Relaxed structures: amorphous Ta39Hf34La27 oxide

A learned potential made each cell by melting and quenching, and DFT then relaxed it at 0 K.

A cell of the glass, with its volume free (Hf11La9O68Ta13), relaxed in r2SCAN+rVV10:
101
Lattice="11.1111 0 0 0 11.1111 0 0 0 11.1111" pbc="T T T"
O 5.331 5.269 0.025
O 1.729 4.047 0.128
Hf 8.612 8.192 0.123
Hf 5.808 10.88 0.097
O 9.746 9.896 0.408
O 0.115 0.653 0.507
O 5.529 1.687 0.522
O 10.32 7.058 0.714
O 8.154 0.935 0.984
O 4.01 10.291 1.024
Hf 2.111 11.031 0.983
Hf 0.458 2.792 1.09
O 1.735 6.832 1.127
O 10.316 4.422 1.156
O 7.542 6.888 1.286
Ta 8.615 5.27 1.52
Ta 9.57 11.103 1.944
O 2.023 1.85 2.112
O 4.44 3.527 2.131
O 6.205 10.56 2.126
O 8.607 9.2 2.223
O 7.374 4.115 2.264
La 5.378 5.9 2.29
Hf 0.338 6.055 2.314
O 10.104 2.027 2.399
O 5.398 8.299 2.484
La 6.272 1.883 2.671
O 2.36 10.187 2.817
O 1.026 4.17 2.901
O 9.504 6.047 3.021
Ta 4.322 10.019 2.967
Ta 2.925 3.762 3.21
Ta 7.058 8.975 3.283
O 10.843 10.747 3.34
O 8.336 0.445 3.463
O 3.353 5.495 3.503
O 4.28 0.682 3.628
O 0.695 6.842 4.108
O 6.91 7.295 4.249
Hf 9.61 2.013 4.351
O 3.785 8.806 4.423
La 1.969 0.739 4.508
O 6.101 10.155 4.503
O 8.374 9.363 4.849
O 3.094 3.031 4.918
La 10.619 8.687 4.925
O 7.41 1.93 4.956
O 6.265 4.958 4.959
O 9.22 3.819 5.124
O 0.289 2.283 5.179
Ta 7.696 11.081 5.395
La 0.398 4.889 5.568
O 1.518 9.771 5.715
O 9.475 0.539 5.893
Ta 6.451 6.598 5.969
Hf 7.424 3.704 6.058
Ta 3.058 8.802 6.134
O 4.732 7.221 6.445
O 10.064 6.439 6.504
O 5.575 2.796 6.599
O 2.738 5.027 6.736
O 6.708 0.066 7.019
O 2.439 1.397 6.975
Hf 3.566 3.157 7.049
O 7.645 7.742 6.953
O 9.994 8.976 7.212
O 3.932 10.022 7.196
O 2.281 7.562 7.339
O 7.118 5.29 7.366
La 10.995 1.601 7.519
O 8.102 2.503 7.648
O 0.035 3.922 7.686
Ta 9.494 7.401 7.986
Ta 6.377 1.756 8.147
Ta 3.546 6.22 8.12
O 4.554 4.604 8.433
La 6.212 9.089 8.493
O 4.435 1.795 8.571
Hf 3.124 0.25 8.69
O 1.091 10.888 8.684
O 2.304 3.363 8.772
O 5.122 7.025 8.972
O 9.675 0.512 9.221
O 10.911 6.133 9.22
O 6.452 3.29 9.421
Ta 0.834 4.372 9.394
O 8.042 7.189 9.429
Hf 6.507 5.386 9.547
O 6.871 0.616 9.557
O 2.283 6.089 9.553
O 10.294 8.558 9.629
O 4.594 10.302 9.634
Ta 10.852 10.427 9.974
O 10.845 2.942 10.13
La 8.463 2.444 10.423
O 2.721 1.027 10.531
Hf 0.864 7.42 10.618
La 4.042 3.244 10.676
O 8.143 4.835 10.706
O 7.035 9.315 10.711
O 1.342 9.435 10.946

A cell of the glass, with its volume free (Hf11La9O68Ta13), relaxed in r2SCAN+rVV10:
101
Lattice="11.1627 0 0 0 11.1627 0 0 0 11.1627" pbc="T T T"
Hf 7.635 2.708 0.141
O 2.007 7.432 0.217
La 4.499 8.022 0.163
O 2.926 9.944 0.171
O 6.271 6.073 0.338
O 4.785 0.747 0.442
O 0.151 5.674 0.538
O 5.698 3.361 0.642
Hf 3.815 2.441 0.944
O 2.6 4.237 1.023
O 8.318 4.274 1.526
O 0.794 9.957 1.508
O 10.79 1.513 1.582
La 6.738 10.708 1.683
O 7.886 1.804 2.016
Ta 7.282 5.971 1.955
O 4.15 6.497 2.122
O 9.084 6.784 2.052
O 4.558 9.429 2.199
Hf 2.753 10.327 2.248
Ta 10.901 6.064 2.283
O 8.999 10.032 2.352
O 3.006 1.164 2.452
O 4.343 3.455 2.711
Ta 9.351 2.837 2.765
O 6.989 7.861 2.766
Hf 10.697 11.017 2.817
Ta 3.267 5.021 2.862
O 1.504 5.891 3.008
O 10.532 4.399 3.123
O 10.971 7.782 3.231
O 6.458 5.219 3.364
Hf 8.93 8.387 3.555
O 6.081 0.278 3.724
O 2.451 8.758 3.728
O 2.066 3.464 3.813
O 1.383 11.092 3.844
O 10.092 1.441 3.928
La 6.063 2.77 4.139
La 4.754 7.86 4.052
O 8.423 3.292 4.27
Ta 2.274 1.669 4.426
O 10.422 9.692 4.55
O 3.621 5.726 4.62
O 8.914 6.692 4.755
Ta 0.923 8.785 4.864
O 3.879 1.512 5.22
O 7.874 9.45 5.271
La 1.029 4.881 5.37
Hf 6.294 10.788 5.557
O 0.675 7.212 5.826
O 1.095 2.06 5.882
O 5.993 6.75 5.871
O 4.58 9.767 5.855
O 7.067 1.407 6.047
O 5.39 3.901 6.002
La 9.65 2.224 6.149
Ta 7.797 6.367 6.189
O 1.6 9.813 6.371
Hf 4.373 5.539 6.634
O 8.077 4.672 6.718
O 9.861 0.037 6.842
O 2.7 4.482 6.804
O 3.546 7.414 6.973
Ta 8.785 9.654 7.228
O 10.993 4.122 7.383
O 8.521 7.629 7.418
Hf 3.377 9.273 7.417
O 6.817 10.103 7.491
O 10.565 9.102 7.729
La 6.445 2.895 7.766
Hf 0.529 10.805 8.065
O 8.762 2.614 8.238
La 2.147 2.835 8.213
O 2.538 0.31 8.257
O 5.286 5.136 8.419
La 10.874 6.957 8.365
O 0.113 1.621 8.646
O 5.42 0.822 8.9
O 1.609 5.753 9.037
O 1.696 9.044 8.977
Ta 10.088 3.704 9.068
O 4.51 9.574 9.114
O 8.582 10.165 9.073
O 9.52 5.378 9.403
Ta 6.726 10.598 9.434
O 7.08 3.948 9.822
Hf 3.717 0.153 9.962
O 4.021 3.253 9.954
O 0.754 3.595 10.112
O 0.231 10.821 10.157
Ta 5.311 4.666 10.296
O 3.835 5.917 10.533
O 10.685 8.083 10.476
O 7.381 0.796 10.664
Hf 0.279 1.61 10.812
O 9.606 2.67 10.75
Ta 1.899 5.532 10.816
Ta 0.989 9.071 10.815
O 6.443 9.395 10.845
O 2.304 1.497 10.876

A cell of the glass, with its volume free (Hf11La9O68Ta13), relaxed in r2SCAN+rVV10:
101
Lattice="11.1775 0 0 0 11.1775 0 0 0 11.1775" pbc="T T T"
La 2.582 2.502 0.328
O 4.992 1.349 0.389
O 4.829 6.072 0.399
O 7.348 7.562 0.516
La 7.544 1.094 0.632
Ta 4.756 10.668 0.556
O 10.121 7.183 0.692
O 0.529 9.423 0.779
O 3.031 9.569 0.753
Ta 3.946 7.654 0.945
Ta 9.87 9.216 0.898
O 1.056 0.806 1.312
O 8.615 4.771 1.413
O 9.551 11.173 1.358
La 0.131 5.423 1.801
O 6.323 10.521 1.789
O 2.394 6.909 1.856
O 3.29 3.583 2.204
Hf 1.859 10.369 2.318
O 8.832 2.2 2.38
O 0.319 3.009 2.397
O 3.871 11.097 2.351
Ta 10.662 1.186 2.537
O 4.824 8.451 2.457
O 9.146 8.816 2.634
La 7.136 7.645 2.892
O 6.13 3.557 2.984
Ta 8.081 3.875 3.032
O 11.141 10.487 3.263
O 4.203 5.993 3.484
O 0.369 7.132 3.532
Ta 4.37 4.118 3.59
O 9.896 4.627 3.669
Hf 5.287 10.35 3.68
O 1.918 0.844 3.77
O 7.549 5.646 3.753
Ta 2.267 6.824 3.796
O 2.173 8.914 3.788
O 1.702 4.954 4.02
Hf 10.494 8.822 4.324
O 10.546 1.661 4.374
O 4.243 2.214 4.482
Hf 0.33 3.415 4.511
O 6.449 0.379 4.773
O 9.3 7.196 4.802
O 6.245 8.91 4.828
O 8.065 3.544 4.983
O 3.817 10.542 5.122
Ta 2.904 1.106 5.266
Ta 8.882 5.511 5.36
O 4.439 4.405 5.593
O 2.921 7.221 5.554
O 9.14 9.661 5.585
La 6.226 2.547 5.922
O 1.636 2.513 6.021
O 10.511 4.392 5.954
O 0.422 8.714 6.044
Hf 2.351 9.206 6.013
Hf 7.316 10.147 6.158
O 7.142 6.014 6.269
O 1.831 11.15 6.558
La 4.883 6.79 6.699
O 8.113 0.752 6.925
O 4.18 1.524 7.21
O 9.419 6.062 7.283
O 5.557 10.432 7.416
La 3.196 3.65 7.66
O 3.086 8.742 7.741
Hf 0.717 1.076 7.831
O 8.244 3.754 7.815
O 10.331 2.336 7.874
La 9.934 8.616 7.887
O 7.639 9.133 7.898
Hf 10.427 4.403 8.023
O 5.614 4.672 7.977
O 1.172 4.852 8.153
Hf 7.55 5.671 8.228
Ta 8.406 1.916 8.345
O 6.444 1.909 8.622
O 0.089 10.59 8.637
Ta 5.129 0.477 8.655
O 3.473 5.853 8.715
O 5.931 7.02 8.902
O 1.842 1.993 9.08
O 0.51 7.466 9.134
O 8.415 7.174 9.339
Ta 1.716 6.11 9.591
La 1.944 9.486 9.715
O 9.8 4.93 9.815
Ta 5.119 5.206 9.849
Hf 6.974 8.658 9.888
O 3.73 11.098 9.859
O 8.874 1.426 10.031
O 4.134 3.638 10.037
O 6.334 10.764 10.111
O 6.991 4.929 10.198
O 8.88 9.461 10.497
O 2.722 7.433 10.555
O 5.111 8.798 10.917
O 1.438 4.901 10.994
Hf 8.624 6.076 11.058

A cell of the glass, with its volume free (Hf12La9O70Ta13), relaxed in r2SCAN+rVV10:
104
Lattice="11.2726 0 0 0 11.2726 0 0 0 11.2726" pbc="T T T"
O 6.836 5.71 0.169
O 2.433 3.163 0.254
Hf 8.386 4.218 0.255
O 4.435 7.255 0.338
La 10.024 10.302 0.309
Hf 11.241 6.908 0.431
La 2.364 0.627 0.54
O 10.518 3.281 0.509
O 1.384 5.321 0.528
O 6.794 8.308 0.483
O 4.199 10.124 0.649
O 6.752 3.197 0.863
O 9.321 6.066 0.891
O 8.617 0.939 1.387
O 0.18 0.692 1.489
Ta 5.795 6.604 1.503
O 11.268 8.596 1.635
O 4.676 5.149 1.802
Hf 10.295 2.08 2.208
O 6.248 0.79 2.28
O 3.56 2.084 2.292
O 8.934 3.895 2.32
La 2.277 4.324 2.429
O 0.043 6.138 2.521
O 8.479 9.729 2.627
Ta 9.422 5.703 2.843
O 5.506 8.068 2.783
O 7.454 6.313 2.965
Ta 7.868 0.125 3.219
O 0.412 3.013 3.343
O 2.347 8.401 3.304
Ta 4.996 1.812 3.426
Hf 0.329 8.152 3.528
O 9.56 7.47 3.836
O 9.415 1.04 3.853
O 5.342 3.514 3.933
O 3.266 6.045 3.971
Ta 4.057 8.035 4.066
Hf 7.548 8.228 4.104
O 6.894 10.092 4.435
O 9.718 5.034 4.618
O 4.226 9.808 4.599
O 4.086 1.016 4.844
O 6.744 1.139 4.88
O 0.166 9.603 4.888
O 0.628 6.674 5.136
O 5.865 7.282 5.109
La 6.548 4.861 5.293
O 8.321 3.062 5.38
La 10.85 3.132 5.517
Ta 2.328 6.054 5.631
La 2.138 10.738 5.675
Hf 5.497 10.9 5.8
O 3.273 7.813 5.872
O 8.513 8.214 5.869
Hf 9.681 6.534 6.042
O 1.941 4.221 6.07
O 4.345 5.179 6.411
Ta 7.7 1.777 6.609
O 0.68 1.198 6.881
O 8.096 5.637 6.916
La 10.19 9.718 7.008
O 6.087 9.41 7.054
O 3.835 10.88 7.099
O 10.542 4.941 7.242
O 8.216 11.09 7.152
O 6.031 0.887 7.412
O 9.48 2.088 7.404
O 10.709 7.504 7.476
O 7.046 3.255 7.598
O 2.359 6.341 7.61
La 4.924 7.368 7.596
O 1.27 9.648 7.743
Ta 3.298 4.332 7.84
O 3.717 2.57 8.199
Hf 8.829 4.124 8.254
Hf 0.533 6.208 8.527
Ta 7.223 10.045 8.527
Ta 11.123 1.483 8.573
Hf 4.428 0.726 8.715
O 8.569 8.784 8.712
O 1.679 4.375 8.955
O 4.442 5.167 9.058
O 10.418 11.16 9.102
O 10.57 3.251 9.185
O 6.354 8.038 9.322
O 3.676 8.522 9.446
Ta 1.948 9.38 9.452
O 5.521 10.399 9.522
O 2.876 11.129 9.592
O 8.414 5.423 9.668
O 1.095 7.614 9.939
O 1.059 1.811 10.006
O 8.177 2.749 10.107
O 10.924 5.475 10.142
O 7.846 11.078 10.142
Hf 8.019 7.327 10.323
O 5.229 1.626 10.47
Ta 0.733 3.784 10.629
O 9.773 8.104 10.802
Ta 5.071 8.939 10.858
O 1.026 10.081 10.915
La 4.74 3.889 11.008
Hf 7.125 1.399 11.201

A cell of the glass, with its volume free (Hf11La9O68Ta13), relaxed in r2SCAN+rVV10:
101
Lattice="11.0719 0 0 0 11.0719 0 0 0 11.0719" pbc="T T T"
Ta 1.813 6.524 0.118
O 3.688 6.948 0.454
Hf 4.449 10.583 0.514
O 5.907 3.902 0.689
O 2.579 0.048 0.787
O 8.058 9.848 0.876
O 5.562 1.247 1.01
O 8.423 1.646 0.951
O 0.012 7.031 1.097
Ta 9.378 11.028 1.224
La 9.896 4.866 1.401
O 0.013 9.96 1.447
La 3.685 4.09 1.455
O 7.635 5.628 1.512
O 4.88 8.919 1.544
O 2.21 6.043 2.047
La 7.024 8.073 2.052
O 0.464 1.345 2.235
Hf 3.687 7.419 2.511
Ta 0.089 8.268 2.527
O 2.027 8.76 2.552
O 5.145 5.925 2.656
Hf 1.818 10.873 2.703
La 6.966 1.563 2.936
O 2.594 2.907 3.017
O 9.329 8.43 3.033
O 3.921 10.894 3.008
O 9.124 0.358 3.111
O 8.068 3.629 3.104
O 10.652 3.887 3.32
O 5.345 3.335 3.379
Ta 6.632 4.828 3.42
O 6.659 10.281 3.484
Ta 0.826 2.528 3.658
O 0.092 6.959 3.945
O 7.813 6.419 3.954
O 4.933 8.171 3.985
O 0.294 9.938 4.165
O 1.92 0.859 4.409
Ta 5.047 10.174 4.384
O 2.872 6.861 4.56
O 1.558 4.222 4.933
Hf 9.226 7.394 4.917
Hf 9.62 11.009 4.987
O 10.737 1.89 5.16
La 3.776 2.531 5.227
O 6.793 4.324 5.283
Ta 1.242 5.995 5.368
O 5.142 0.629 5.493
La 9.228 3.769 5.51
O 3.336 9.58 5.523
O 8.196 1.31 5.626
O 8.762 9.269 5.646
Ta 4.247 7.592 5.831
O 10.318 5.922 6.003
Hf 1.458 10.107 6.001
O 5.716 8.966 6.094
O 5.29 6.174 6.201
O 0.936 8.112 6.264
O 7.977 6.997 6.565
O 10.767 10.968 6.723
O 2.18 1.097 6.838
O 2.165 5.957 6.967
O 4.147 3.876 7.05
O 0.432 3.518 7.212
Hf 6.094 4.594 7.232
Ta 0.43 1.686 7.389
O 6.24 2.515 7.437
Ta 7.537 8.696 7.381
O 7.105 10.605 7.429
Ta 7.616 1.314 7.531
O 8.243 4.589 7.526
O 3.754 7.961 7.679
La 4.451 10.357 7.89
O 9.414 1.891 8.021
O 1.873 9.763 8.029
Hf 9.325 6.226 8.208
Hf 1.636 7.64 8.187
O 8.982 8.276 8.489
O 6.167 8.402 8.609
La 2.367 4.088 8.657
O 0.148 6.305 8.66
O 5.758 5.554 9.072
O 0.961 1.66 9.157
O 2.855 6.35 9.393
O 7.315 1.141 9.475
Hf 4.691 7.396 9.685
O 4.818 0.616 9.787
O 7.376 3.468 9.948
O 4.013 9.296 10.046
Hf 9.114 2.184 10.125
O 4.167 3.13 10.078
O 8.633 5.832 10.076
O 1.292 8.175 10.201
La 1.115 10.525 10.153
Ta 5.784 2.243 10.423
O 10.051 0.375 10.522
O 10.206 3.592 10.771
Ta 6.94 5.32 10.752
O 1.676 4.684 10.964
O 6.209 7.093 11.023
